Relaxed surfaces of Mg3Pt5B (P-62m)

Miller indices refer to the conventional cell with roughly a = 7.2 Å, c = 2.9 Å. A slab's termination, or an adsorbate's site, needn't be the most stable one. Unless it was free, the lattice is the bulk crystal's, which may come from another functional.

A (11-20) slab (3 B, 9 Mg and 15 Pt atoms), relaxed in r2SCAN with the first 14 atoms held:
27
Lattice="2.9021 0 0 0 12.5163 0 0 0 24.0225" pbc="T T F"
Pt 0 1.451 6.116
Pt 0 11.065 6.116
B 1.451 0 6.725
Pt 0 4.127 6.704
Pt 0 8.389 6.704
Mg 1.451 6.258 7.448
Mg 1.451 2.545 8.195
Mg 1.451 9.971 8.195
Pt 0 0 8.508
Pt 0 4.828 9.523
Pt 0 7.688 9.523
Pt 0 2.086 10.349
B 1.451 6.258 10.349
Pt 0 10.43 10.349
Mg 1.451 0 11.104
Mg 1.451 3.782 11.837
Mg 1.451 8.734 11.837
Pt 0 6.258 12.009
Pt 0 1.442 13.071
Pt 0 11.075 13.071
B 1.451 0 13.928
Pt 0 4.118 14.092
Pt 0 8.398 14.092
Mg 1.451 6.258 14.559
Mg 1.451 2.32 15.398
Mg 1.451 10.196 15.398
Pt 0 0 15.549

A (11-20) slab (3 B, 9 Mg and 15 Pt atoms), relaxed in r2SCAN with the first 13 atoms held:
27
Lattice="2.9021 0 0 0 12.5163 0 0 0 24.0225" pbc="T T F"
Pt 0 0 5.976
Mg 1.451 2.327 6.148
Mg 1.451 10.19 6.148
Mg 1.451 6.258 6.985
Pt 0 4.119 7.47
Pt 0 8.398 7.47
B 1.451 0 7.597
Pt 0 1.44 8.455
Pt 0 11.077 8.455
Pt 0 6.258 9.523
Mg 1.451 3.781 9.744
Mg 1.451 8.735 9.744
Mg 1.451 0 10.421
Pt 0 2.131 11.183
B 1.451 6.258 11.195
Pt 0 10.385 11.183
Pt 0 4.851 12.048
Pt 0 7.665 12.048
Pt 0 0 12.994
Mg 1.451 2.55 13.341
Mg 1.451 9.966 13.341
Mg 1.451 6.258 14.125
B 1.451 0 14.773
Pt 0 4.118 14.852
Pt 0 8.398 14.852
Pt 0 1.442 15.406
Pt 0 11.074 15.406

A (11-20) slab with C added as an adsorbate (9 B, 1 C, 27 Mg and 45 Pt atoms), relaxed in r2SCAN with the first 39 atoms held:
82
Lattice="8.7064 0 0 0 12.5163 0 0 0 24.0225" pbc="T T F"
Pt 0 0 5.976
Pt 2.902 0 5.976
Pt 5.804 0 5.976
Mg 1.451 2.327 6.148
Mg 4.353 2.327 6.148
Mg 7.255 2.327 6.148
Mg 1.451 10.19 6.148
Mg 4.353 10.19 6.148
Mg 7.255 10.19 6.148
Mg 1.451 6.258 6.985
Mg 4.353 6.258 6.985
Mg 7.255 6.258 6.985
Pt 0 4.119 7.47
Pt 2.902 4.119 7.47
Pt 5.804 4.119 7.47
Pt 0 8.398 7.47
Pt 2.902 8.398 7.47
Pt 5.804 8.398 7.47
B 1.451 0 7.597
B 4.353 0 7.597
B 7.255 0 7.597
Pt 0 1.44 8.455
Pt 2.902 1.44 8.455
Pt 5.804 1.44 8.455
Pt 0 11.077 8.455
Pt 2.902 11.077 8.455
Pt 5.804 11.077 8.455
Pt 0 6.258 9.523
Pt 2.902 6.258 9.523
Pt 5.804 6.258 9.523
Mg 1.451 3.781 9.744
Mg 4.353 3.781 9.744
Mg 7.255 3.781 9.744
Mg 1.451 8.735 9.744
Mg 4.353 8.735 9.744
Mg 7.255 8.735 9.744
Mg 1.451 0 10.421
Mg 4.353 0 10.421
Mg 7.255 0 10.421
Pt 0.017 2.135 11.168
Pt 2.903 2.139 11.179
Pt 5.787 2.135 11.168
B 1.454 6.262 11.2
B 4.351 6.262 11.2
B 7.255 6.258 11.203
Pt 0.001 10.386 11.183
Pt 2.902 10.385 11.182
Pt 5.804 10.386 11.183
Pt 2.903 7.685 12.043
Pt 0.013 4.859 12.068
Pt 2.902 4.865 12.061
Pt 5.792 4.859 12.069
Pt 5.807 7.674 12.051
Pt 8.704 7.675 12.051
Pt 0.009 0.009 13.007
Pt 2.904 0.001 12.993
Pt 5.798 0.008 13.007
Mg 7.255 2.544 13.25
Mg 7.255 9.958 13.346
Mg 1.46 2.508 13.354
Mg 4.345 2.508 13.356
Mg 1.45 9.936 13.35
Mg 4.354 9.938 13.35
Mg 1.459 6.338 14.112
Mg 4.347 6.334 14.112
Mg 7.256 6.281 14.11
B 7.252 12.394 14.718
B 1.479 12.501 14.747
Pt 2.903 4.15 14.832
B 4.32 12.502 14.753
Pt 0.029 4.125 14.882
Pt 5.782 4.122 14.885
Pt 2.904 8.42 14.923
Pt 5.827 8.42 14.912
Pt 8.683 8.422 14.913
Pt 2.896 1.445 15.425
Pt 0.03 11.076 15.424
Pt 2.899 11.068 15.42
Pt 5.77 11.074 15.424
Pt 5.874 1.404 15.458
Pt 8.624 1.406 15.458
C 7.26 3.032 15.66

A (11-20) slab with C added as an adsorbate (9 B, 1 C, 27 Mg and 45 Pt atoms), relaxed in r2SCAN with the first 39 atoms held:
82
Lattice="8.7064 0 0 0 12.5163 0 0 0 24.0225" pbc="T T F"
Pt 0 0 5.976
Pt 2.902 0 5.976
Pt 5.804 0 5.976
Mg 1.451 2.327 6.148
Mg 4.353 2.327 6.148
Mg 7.255 2.327 6.148
Mg 1.451 10.19 6.148
Mg 4.353 10.19 6.148
Mg 7.255 10.19 6.148
Mg 1.451 6.258 6.985
Mg 4.353 6.258 6.985
Mg 7.255 6.258 6.985
Pt 0 4.119 7.47
Pt 2.902 4.119 7.47
Pt 5.804 4.119 7.47
Pt 0 8.398 7.47
Pt 2.902 8.398 7.47
Pt 5.804 8.398 7.47
B 1.451 0 7.597
B 4.353 0 7.597
B 7.255 0 7.597
Pt 0 1.44 8.455
Pt 2.902 1.44 8.455
Pt 5.804 1.44 8.455
Pt 0 11.077 8.455
Pt 2.902 11.077 8.455
Pt 5.804 11.077 8.455
Pt 0 6.258 9.523
Pt 2.902 6.258 9.523
Pt 5.804 6.258 9.523
Mg 1.451 3.781 9.744
Mg 4.353 3.781 9.744
Mg 7.255 3.781 9.744
Mg 1.451 8.735 9.744
Mg 4.353 8.735 9.744
Mg 7.255 8.735 9.744
Mg 1.451 0 10.421
Mg 4.353 0 10.421
Mg 7.255 0 10.421
Pt 0.03 2.145 11.224
Pt 2.872 2.145 11.224
Pt 5.804 2.126 11.18
B 1.451 6.246 11.209
B 4.359 6.261 11.203
B 7.25 6.261 11.203
Pt 2.904 10.369 11.176
Pt 5.804 10.379 11.177
Pt 8.704 10.369 11.176
Pt 0.009 4.822 12.038
Pt 2.893 4.822 12.038
Pt 5.804 4.835 12.036
Pt 0.005 7.639 12.063
Pt 2.897 7.639 12.063
Pt 5.804 7.669 12.056
Pt 0.012 12.495 12.973
Pt 2.89 12.495 12.973
Pt 5.804 12.504 12.988
Mg 4.338 2.498 13.337
Mg 7.271 2.498 13.337
Mg 4.35 9.944 13.341
Mg 7.258 9.944 13.341
Mg 1.451 9.95 13.327
Mg 1.451 2.794 13.504
Mg 4.355 6.283 14.082
Mg 7.254 6.283 14.082
Mg 1.451 6.135 14.17
B 1.451 12.435 14.706
B 4.365 12.47 14.732
B 7.243 12.47 14.732
Pt 5.804 4.117 14.783
Pt 0.029 8.369 14.851
Pt 2.873 8.369 14.851
Pt 5.804 8.402 14.877
Pt 2.914 1.368 15.398
Pt 5.804 1.437 15.398
Pt 8.694 1.368 15.398
Pt 3.216 4.075 15.352
Pt 8.392 4.075 15.352
Pt 2.909 11.039 15.397
Pt 8.7 11.039 15.397
Pt 5.804 11.063 15.412
C 1.451 4.291 15.748

A (11-20) slab with O added as an adsorbate (9 B, 27 Mg, 1 O and 45 Pt atoms), relaxed in r2SCAN with the first 42 atoms held:
82
Lattice="8.7064 0 0 0 12.5163 0 0 0 24.0225" pbc="T T F"
Pt 0 1.451 6.116
Pt 2.902 1.451 6.116
Pt 5.804 1.451 6.116
Pt 0 11.065 6.116
Pt 2.902 11.065 6.116
Pt 5.804 11.065 6.116
B 1.451 0 6.725
B 4.353 0 6.725
B 7.255 0 6.725
Pt 0 4.127 6.704
Pt 2.902 4.127 6.704
Pt 5.804 4.127 6.704
Pt 0 8.389 6.704
Pt 2.902 8.389 6.704
Pt 5.804 8.389 6.704
Mg 1.451 6.258 7.448
Mg 4.353 6.258 7.448
Mg 7.255 6.258 7.448
Mg 1.451 2.545 8.195
Mg 4.353 2.545 8.195
Mg 7.255 2.545 8.195
Mg 1.451 9.971 8.195
Mg 4.353 9.971 8.195
Mg 7.255 9.971 8.195
Pt 0 0 8.508
Pt 2.902 0 8.508
Pt 5.804 0 8.508
Pt 0 4.828 9.523
Pt 2.902 4.828 9.523
Pt 5.804 4.828 9.523
Pt 0 7.688 9.523
Pt 2.902 7.688 9.523
Pt 5.804 7.688 9.523
Pt 0 2.086 10.349
Pt 2.902 2.086 10.349
Pt 5.804 2.086 10.349
B 1.451 6.258 10.349
B 4.353 6.258 10.349
B 7.255 6.258 10.349
Pt 0 10.43 10.349
Pt 2.902 10.43 10.349
Pt 5.804 10.43 10.349
Mg 1.448 0.001 11.096
Mg 7.259 0.001 11.096
Mg 4.353 12.512 11.102
Mg 1.447 3.786 11.827
Mg 4.353 3.803 11.816
Mg 7.259 3.786 11.827
Mg 1.457 8.727 11.809
Mg 4.353 8.74 11.845
Mg 7.25 8.727 11.809
Pt 0 6.248 12.001
Pt 2.902 6.272 12.013
Pt 5.804 6.272 12.013
Pt 0 1.454 13.103
Pt 2.904 1.471 13.059
Pt 5.802 1.471 13.059
Pt 0 11.067 13.082
Pt 2.88 11.083 13.086
Pt 5.826 11.083 13.086
B 1.458 0.016 13.897
B 4.353 0.004 13.885
B 7.249 0.016 13.897
Pt 0 8.418 14.031
Pt 0 4.173 14.091
Pt 2.906 4.159 14.076
Pt 5.8 4.159 14.076
Pt 2.88 8.436 14.107
Pt 5.827 8.436 14.107
Mg 4.353 6.31 14.546
Mg 1.452 6.293 14.554
Mg 7.255 6.293 14.554
Mg 1.448 2.365 15.36
Mg 4.353 2.371 15.401
Mg 7.258 2.365 15.36
Mg 4.353 10.227 15.37
Pt 2.932 0.047 15.512
Pt 5.774 0.047 15.512
Pt 0 0.083 15.508
Mg 1.425 10.116 15.59
Mg 7.282 10.116 15.59
O 0 10.854 16.652

A (11-20) slab with O added as an adsorbate (9 B, 27 Mg, 1 O and 45 Pt atoms), relaxed in r2SCAN with the first 42 atoms held:
82
Lattice="8.7064 0 0 0 12.5163 0 0 0 24.0225" pbc="T T F"
Pt 0 1.451 6.116
Pt 2.902 1.451 6.116
Pt 5.804 1.451 6.116
Pt 0 11.065 6.116
Pt 2.902 11.065 6.116
Pt 5.804 11.065 6.116
B 1.451 0 6.725
B 4.353 0 6.725
B 7.255 0 6.725
Pt 0 4.127 6.704
Pt 2.902 4.127 6.704
Pt 5.804 4.127 6.704
Pt 0 8.389 6.704
Pt 2.902 8.389 6.704
Pt 5.804 8.389 6.704
Mg 1.451 6.258 7.448
Mg 4.353 6.258 7.448
Mg 7.255 6.258 7.448
Mg 1.451 2.545 8.195
Mg 4.353 2.545 8.195
Mg 7.255 2.545 8.195
Mg 1.451 9.971 8.195
Mg 4.353 9.971 8.195
Mg 7.255 9.971 8.195
Pt 0 0 8.508
Pt 2.902 0 8.508
Pt 5.804 0 8.508
Pt 0 4.828 9.523
Pt 2.902 4.828 9.523
Pt 5.804 4.828 9.523
Pt 0 7.688 9.523
Pt 2.902 7.688 9.523
Pt 5.804 7.688 9.523
Pt 0 2.086 10.349
Pt 2.902 2.086 10.349
Pt 5.804 2.086 10.349
B 1.451 6.258 10.349
B 4.353 6.258 10.349
B 7.255 6.258 10.349
Pt 0 10.43 10.349
Pt 2.902 10.43 10.349
Pt 5.804 10.43 10.349
Mg 1.449 12.509 11.097
Mg 4.353 12.506 11.106
Mg 7.257 12.509 11.097
Mg 1.452 3.785 11.828
Mg 4.353 3.778 11.821
Mg 7.255 3.785 11.828
Mg 1.443 8.732 11.836
Mg 4.353 8.725 11.812
Mg 7.263 8.732 11.836
Pt 2.905 6.245 12.008
Pt 5.801 6.245 12.008
Pt 0 6.297 12.008
Pt 0 1.423 13.054
Pt 2.9 1.413 13.065
Pt 5.807 1.413 13.065
Pt 0 11.041 13.085
Pt 2.883 11.038 13.087
Pt 5.824 11.038 13.087
B 1.442 12.486 13.929
B 4.353 12.488 13.907
B 7.265 12.486 13.929
Pt 0 4.075 14.092
Pt 2.918 4.07 14.092
Pt 5.789 4.07 14.092
Pt 0 8.225 14.073
Pt 2.915 8.364 14.064
Pt 5.791 8.364 14.064
Mg 1.475 6.176 14.541
Mg 4.353 6.221 14.544
Mg 7.232 6.176 14.541
Mg 1.455 2.307 15.407
Mg 4.353 2.275 15.412
Mg 7.252 2.307 15.407
Mg 4.353 10.193 15.351
Mg 1.476 10.179 15.539
Mg 7.23 10.179 15.538
Pt 2.896 12.502 15.543
Pt 5.811 12.502 15.543
Pt 0 0.047 15.55
O 0 9.098 15.984

A (11-20) slab with O added as an adsorbate (9 B, 27 Mg, 1 O and 45 Pt atoms), relaxed in r2SCAN with the first 39 atoms held:
82
Lattice="8.7064 0 0 0 12.5163 0 0 0 24.0225" pbc="T T F"
Pt 0 0 5.976
Pt 2.902 0 5.976
Pt 5.804 0 5.976
Mg 1.451 2.327 6.148
Mg 4.353 2.327 6.148
Mg 7.255 2.327 6.148
Mg 1.451 10.19 6.148
Mg 4.353 10.19 6.148
Mg 7.255 10.19 6.148
Mg 1.451 6.258 6.985
Mg 4.353 6.258 6.985
Mg 7.255 6.258 6.985
Pt 0 4.119 7.47
Pt 2.902 4.119 7.47
Pt 5.804 4.119 7.47
Pt 0 8.398 7.47
Pt 2.902 8.398 7.47
Pt 5.804 8.398 7.47
B 1.451 0 7.597
B 4.353 0 7.597
B 7.255 0 7.597
Pt 0 1.44 8.455
Pt 2.902 1.44 8.455
Pt 5.804 1.44 8.455
Pt 0 11.077 8.455
Pt 2.902 11.077 8.455
Pt 5.804 11.077 8.455
Pt 0 6.258 9.523
Pt 2.902 6.258 9.523
Pt 5.804 6.258 9.523
Mg 1.451 3.781 9.744
Mg 4.353 3.781 9.744
Mg 7.255 3.781 9.744
Mg 1.451 8.735 9.744
Mg 4.353 8.735 9.744
Mg 7.255 8.735 9.744
Mg 1.451 0 10.421
Mg 4.353 0 10.421
Mg 7.255 0 10.421
Pt 0.006 2.136 11.181
Pt 2.896 2.136 11.181
Pt 5.804 2.139 11.172
B 1.451 6.258 11.202
B 4.35 6.258 11.203
B 7.259 6.258 11.203
Pt 0.007 10.382 11.183
Pt 2.896 10.382 11.183
Pt 5.804 10.378 11.171
Pt 0 4.845 12.042
Pt 2.902 4.845 12.042
Pt 5.804 4.844 12.04
Pt 0 7.672 12.04
Pt 2.902 7.672 12.04
Pt 5.804 7.672 12.039
Pt 5.804 0 12.949
Pt 2.924 0 12.971
Pt 8.684 0 12.971
Mg 4.35 2.535 13.334
Mg 7.258 2.535 13.334
Mg 4.352 9.978 13.332
Mg 7.257 9.978 13.332
Mg 1.451 2.447 13.376
Mg 1.451 10.07 13.379
Mg 1.451 6.261 14.107
Mg 4.353 6.259 14.109
Mg 7.256 6.259 14.109
B 4.291 0 14.711
B 7.318 0 14.711
Pt 0.002 4.103 14.833
Pt 2.9 4.103 14.833
Pt 5.804 4.112 14.846
Pt 0 8.415 14.837
Pt 2.902 8.415 14.837
Pt 5.804 8.404 14.848
Pt 5.804 1.413 15.35
Pt 5.804 11.101 15.348
Pt 0.01 1.412 15.417
Pt 2.892 1.412 15.417
Pt 0.01 11.103 15.423
Pt 2.892 11.103 15.423
B 1.451 12.507 16.434
O 1.451 0.043 17.692
